Relaxed structures: Cu5Sn4 with Ag on 7 of 15 Cu sites and Sb on 4 of 12 Sn sites

The cell and atoms relaxed within their starting symmetry. The learned potential PET-MAD chose the sites of any additives.

The crystal (Ag7Cu8Sb4Sn8), relaxed in r2SCAN:
27
Lattice="7.55 -0.043 -0.0239 -3.8123 6.5671 -0.0036 -0.0319 -0.1239 10.9302" pbc="T T T"
Sn 1.045 2.273 0.1
Ag 3.643 2.142 1.37
Ag -0.366 4.377 1.419
Ag 3.681 6.402 1.366
Cu 4.794 4.229 2.803
Sn 2.433 0.047 2.948
Sn 6.187 1.915 2.891
Sn 2.134 4.289 2.869
Cu 3.648 2.198 4.098
Cu -0.317 4.316 4.105
Cu 3.629 6.345 4.085
Sb 1.076 2.148 5.093
Sb 4.891 -0.055 5.151
Sb 4.839 4.292 5.479
Ag 7.336 -0.01 6.781
Ag 3.547 2.105 6.799
Ag -0.052 4.228 6.754
Sn -1.413 6.389 8.07
Cu 1.064 2.121 8.244
Sn 5.919 1.948 8.397
Sn 2.497 4.389 8.371
Cu 0.055 0.001 9.552
Cu 3.403 1.975 9.554
Ag -0.189 4.277 9.551
Sn 4.674 4.117 10.65
Sb 5.059 -0.022 10.69
Cu 2.37 -0.119 10.869
